Relaxed surfaces of WTi3Ge4Sb4 (P4/nmm)

Miller indices refer to the conventional cell with roughly a = 3.7 Å, c = 32.5 Å. A slab's termination, or an adsorbate's site, needn't be the most stable one. Unless it was free, the lattice is the bulk crystal's, which may come from another functional.

A (001) slab (8 Ge, 8 Sb, 6 Ti and 2 W atoms), relaxed in RPBE:
24
Lattice="3.7551 0 0 0 3.7551 0 0 0 45.8102" pbc="T T F"
Sb 2.816 2.816 7.211
W 0.939 0.939 8.514
Ge 2.816 0.939 10.445
Ge 0.939 2.816 10.445
Ti 2.816 2.816 12.464
Sb 0.939 0.939 13.626
Sb 2.816 2.816 15.56
Ti 0.939 0.939 16.682
Ge 2.816 0.939 18.742
Ge 0.939 2.816 18.742
Ti 2.816 2.816 20.804
Sb 0.939 0.939 21.935
Sb 2.816 2.816 23.875
Ti 0.939 0.939 25.007
Ge 2.816 0.939 27.068
Ge 0.939 2.816 27.068
Ti 2.816 2.816 29.128
Sb 0.939 0.939 30.25
Sb 2.816 2.816 32.184
Ti 0.939 0.939 33.346
Ge 2.816 0.939 35.365
Ge 0.939 2.816 35.365
W 2.816 2.816 37.296
Sb 0.939 0.939 38.599

A (001) slab with H added as an adsorbate (32 Ge, 1 H, 32 Sb, 24 Ti and 8 W atoms), relaxed in RPBE with the first 48 atoms held:
97
Lattice="7.5101 0 0 0 7.5101 0 0 0 45.8102" pbc="T T F"
Sb 2.816 2.816 5.961
Sb 6.571 2.816 5.961
Sb 2.816 6.571 5.961
Sb 6.571 6.571 5.961
W 0.939 0.939 7.264
W 4.694 0.939 7.264
W 0.939 4.694 7.264
W 4.694 4.694 7.264
Ge 2.816 0.939 9.195
Ge 6.571 0.939 9.195
Ge 0.939 2.816 9.195
Ge 4.694 2.816 9.195
Ge 2.816 4.694 9.195
Ge 6.571 4.694 9.195
Ge 0.939 6.571 9.195
Ge 4.694 6.571 9.195
Ti 2.816 2.816 11.214
Ti 6.571 2.816 11.214
Ti 2.816 6.571 11.214
Ti 6.571 6.571 11.214
Sb 0.939 0.939 12.376
Sb 4.694 0.939 12.376
Sb 0.939 4.694 12.376
Sb 4.694 4.694 12.376
Sb 2.816 2.816 14.31
Sb 6.571 2.816 14.31
Sb 2.816 6.571 14.31
Sb 6.571 6.571 14.31
Ti 0.939 0.939 15.432
Ti 4.694 0.939 15.432
Ti 0.939 4.694 15.432
Ti 4.694 4.694 15.432
Ge 2.816 0.939 17.492
Ge 6.571 0.939 17.492
Ge 0.939 2.816 17.492
Ge 4.694 2.816 17.492
Ge 2.816 4.694 17.492
Ge 6.571 4.694 17.492
Ge 0.939 6.571 17.492
Ge 4.694 6.571 17.492
Ti 2.816 2.816 19.554
Ti 6.571 2.816 19.554
Ti 2.816 6.571 19.554
Ti 6.571 6.571 19.554
Sb 0.939 0.939 20.685
Sb 4.694 0.939 20.685
Sb 0.939 4.694 20.685
Sb 4.694 4.694 20.685
Sb 2.816 2.816 22.633
Sb 6.571 2.816 22.634
Sb 2.816 6.571 22.634
Sb 6.571 6.571 22.634
Ti 0.939 0.939 23.762
Ti 4.694 0.939 23.762
Ti 0.939 4.694 23.762
Ti 4.694 4.694 23.762
Ge 2.816 0.939 25.824
Ge 6.571 0.939 25.824
Ge 0.939 2.816 25.824
Ge 4.694 2.816 25.824
Ge 2.816 4.694 25.824
Ge 6.571 4.694 25.824
Ge 0.939 6.571 25.824
Ge 4.694 6.571 25.824
Ti 2.816 2.816 27.886
Ti 6.571 2.816 27.883
Ti 2.816 6.571 27.883
Ti 6.571 6.571 27.882
Sb 0.937 0.937 29.006
Sb 4.695 0.937 29.006
Sb 0.937 4.695 29.006
Sb 4.695 4.695 29.006
Sb 2.816 2.816 30.945
Sb 6.571 2.816 30.944
Sb 2.816 6.571 30.944
Sb 6.571 6.571 30.947
Ti 0.942 0.942 32.104
Ti 4.691 0.942 32.104
Ti 0.942 4.691 32.104
Ti 4.691 4.691 32.104
Ge 2.816 0.936 34.135
Ge 6.571 0.949 34.118
Ge 0.936 2.816 34.135
Ge 4.697 2.816 34.135
Ge 2.816 4.697 34.135
Ge 6.571 4.684 34.118
Ge 0.949 6.571 34.118
Ge 4.684 6.571 34.118
W 6.571 6.571 36.029
W 2.816 2.816 36.083
W 6.571 2.816 36.088
W 2.816 6.571 36.088
Sb 0.903 0.903 37.382
Sb 4.729 0.903 37.382
Sb 0.903 4.729 37.382
Sb 4.729 4.729 37.382
H 2.816 2.816 37.827

A (001) slab with OH added as an adsorbate (32 Ge, 1 H, 1 O, 32 Sb, 24 Ti and 8 W atoms), relaxed in RPBE with the first 48 atoms held:
98
Lattice="7.5101 0 0 0 7.5101 0 0 0 45.8102" pbc="T T F"
Sb 2.816 2.816 5.961
Sb 6.571 2.816 5.961
Sb 2.816 6.571 5.961
Sb 6.571 6.571 5.961
W 0.939 0.939 7.264
W 4.694 0.939 7.264
W 0.939 4.694 7.264
W 4.694 4.694 7.264
Ge 2.816 0.939 9.195
Ge 6.571 0.939 9.195
Ge 0.939 2.816 9.195
Ge 4.694 2.816 9.195
Ge 2.816 4.694 9.195
Ge 6.571 4.694 9.195
Ge 0.939 6.571 9.195
Ge 4.694 6.571 9.195
Ti 2.816 2.816 11.214
Ti 6.571 2.816 11.214
Ti 2.816 6.571 11.214
Ti 6.571 6.571 11.214
Sb 0.939 0.939 12.376
Sb 4.694 0.939 12.376
Sb 0.939 4.694 12.376
Sb 4.694 4.694 12.376
Sb 2.816 2.816 14.31
Sb 6.571 2.816 14.31
Sb 2.816 6.571 14.31
Sb 6.571 6.571 14.31
Ti 0.939 0.939 15.432
Ti 4.694 0.939 15.432
Ti 0.939 4.694 15.432
Ti 4.694 4.694 15.432
Ge 2.816 0.939 17.492
Ge 6.571 0.939 17.492
Ge 0.939 2.816 17.492
Ge 4.694 2.816 17.492
Ge 2.816 4.694 17.492
Ge 6.571 4.694 17.492
Ge 0.939 6.571 17.492
Ge 4.694 6.571 17.492
Ti 2.816 2.816 19.554
Ti 6.571 2.816 19.554
Ti 2.816 6.571 19.554
Ti 6.571 6.571 19.554
Sb 0.939 0.939 20.685
Sb 4.694 0.939 20.685
Sb 0.939 4.694 20.685
Sb 4.694 4.694 20.685
Sb 2.816 2.816 22.633
Sb 6.572 2.816 22.633
Sb 2.816 6.572 22.634
Sb 6.572 6.572 22.633
Ti 0.938 0.94 23.763
Ti 4.695 0.939 23.763
Ti 0.938 4.694 23.763
Ti 4.695 4.693 23.763
Ge 2.816 0.939 25.825
Ge 6.572 0.94 25.825
Ge 0.938 2.817 25.825
Ge 4.695 2.817 25.825
Ge 2.817 4.694 25.825
Ge 6.572 4.693 25.825
Ge 0.939 6.572 25.825
Ge 4.694 6.572 25.825
Ti 2.817 2.817 27.885
Ti 6.572 2.817 27.888
Ti 2.817 6.572 27.884
Ti 6.572 6.572 27.885
Sb 0.942 0.937 29.008
Sb 4.692 0.937 29.008
Sb 0.942 4.697 29.009
Sb 4.692 4.697 29.008
Sb 2.818 2.817 30.948
Sb 6.572 2.817 30.945
Sb 6.572 6.573 30.948
Sb 2.817 6.573 30.962
Ti 0.928 0.95 32.104
Ti 4.706 0.951 32.108
Ti 0.928 4.683 32.105
Ti 4.705 4.683 32.104
Ge 2.817 0.957 34.108
Ge 2.819 4.673 34.108
Ge 0.918 6.574 34.108
Ge 4.712 6.572 34.108
Ge 6.573 0.962 34.166
Ge 0.923 2.818 34.159
Ge 4.717 2.818 34.166
Ge 6.574 4.678 34.159
W 2.816 6.571 36.01
W 2.821 2.808 36.088
W 6.589 2.834 36.122
W 6.563 6.576 36.088
Sb 1.052 4.807 37.349
Sb 1.016 0.849 37.379
Sb 4.59 0.835 37.365
Sb 4.604 4.771 37.379
O 6.475 2.72 38.198
H 7.055 3.3 38.733

A (001) slab with OH added as an adsorbate (32 Ge, 1 H, 1 O, 32 Sb, 24 Ti and 8 W atoms), relaxed in RPBE with the first 48 atoms held:
98
Lattice="7.5101 0 0 0 7.5101 0 0 0 45.8102" pbc="T T F"
Sb 2.816 2.816 5.961
Sb 6.571 2.816 5.961
Sb 2.816 6.571 5.961
Sb 6.571 6.571 5.961
W 0.939 0.939 7.264
W 4.694 0.939 7.264
W 0.939 4.694 7.264
W 4.694 4.694 7.264
Ge 2.816 0.939 9.195
Ge 6.571 0.939 9.195
Ge 0.939 2.816 9.195
Ge 4.694 2.816 9.195
Ge 2.816 4.694 9.195
Ge 6.571 4.694 9.195
Ge 0.939 6.571 9.195
Ge 4.694 6.571 9.195
Ti 2.816 2.816 11.214
Ti 6.571 2.816 11.214
Ti 2.816 6.571 11.214
Ti 6.571 6.571 11.214
Sb 0.939 0.939 12.376
Sb 4.694 0.939 12.376
Sb 0.939 4.694 12.376
Sb 4.694 4.694 12.376
Sb 2.816 2.816 14.31
Sb 6.571 2.816 14.31
Sb 2.816 6.571 14.31
Sb 6.571 6.571 14.31
Ti 0.939 0.939 15.432
Ti 4.694 0.939 15.432
Ti 0.939 4.694 15.432
Ti 4.694 4.694 15.432
Ge 2.816 0.939 17.492
Ge 6.571 0.939 17.492
Ge 0.939 2.816 17.492
Ge 4.694 2.816 17.492
Ge 2.816 4.694 17.492
Ge 6.571 4.694 17.492
Ge 0.939 6.571 17.492
Ge 4.694 6.571 17.492
Ti 2.816 2.816 19.554
Ti 6.571 2.816 19.554
Ti 2.816 6.571 19.554
Ti 6.571 6.571 19.554
Sb 0.939 0.939 20.685
Sb 4.694 0.939 20.685
Sb 0.939 4.694 20.685
Sb 4.694 4.694 20.685
Sb 2.816 2.816 22.634
Sb 6.571 2.816 22.634
Sb 2.816 6.571 22.634
Sb 6.571 6.571 22.634
Ti 0.939 0.939 23.763
Ti 4.694 0.939 23.763
Ti 0.939 4.694 23.763
Ti 4.694 4.694 23.763
Ge 2.816 0.939 25.826
Ge 6.572 0.939 25.826
Ge 0.939 2.816 25.826
Ge 4.694 2.817 25.826
Ge 2.816 4.694 25.826
Ge 6.571 4.694 25.826
Ge 0.939 6.572 25.826
Ge 4.694 6.571 25.825
Ti 2.816 2.817 27.885
Ti 6.571 2.817 27.885
Ti 2.817 6.571 27.885
Ti 6.571 6.571 27.885
Sb 0.939 0.939 29.011
Sb 4.694 0.939 29.007
Sb 0.939 4.694 29.008
Sb 4.694 4.694 29.005
Sb 2.811 2.811 30.945
Sb 6.577 2.811 30.945
Sb 2.811 6.578 30.945
Sb 6.577 6.578 30.945
Ti 0.939 0.939 32.127
Ti 4.694 0.939 32.107
Ti 0.939 4.695 32.107
Ti 4.694 4.695 32.086
Ge 4.694 2.822 34.09
Ge 2.821 4.695 34.093
Ge 6.567 4.695 34.093
Ge 4.694 6.566 34.091
Ge 2.829 0.939 34.154
Ge 6.558 0.939 34.154
Ge 0.939 2.829 34.154
Ge 0.939 6.56 34.154
W 2.884 2.883 36.066
W 6.504 2.883 36.066
W 2.882 6.507 36.068
W 6.506 6.507 36.068
Sb 0.939 0.939 37.106
Sb 4.694 0.94 37.4
Sb 0.939 4.696 37.405
Sb 4.694 4.694 37.412
O 0.939 0.825 39.127
H 0.939 1.727 39.495
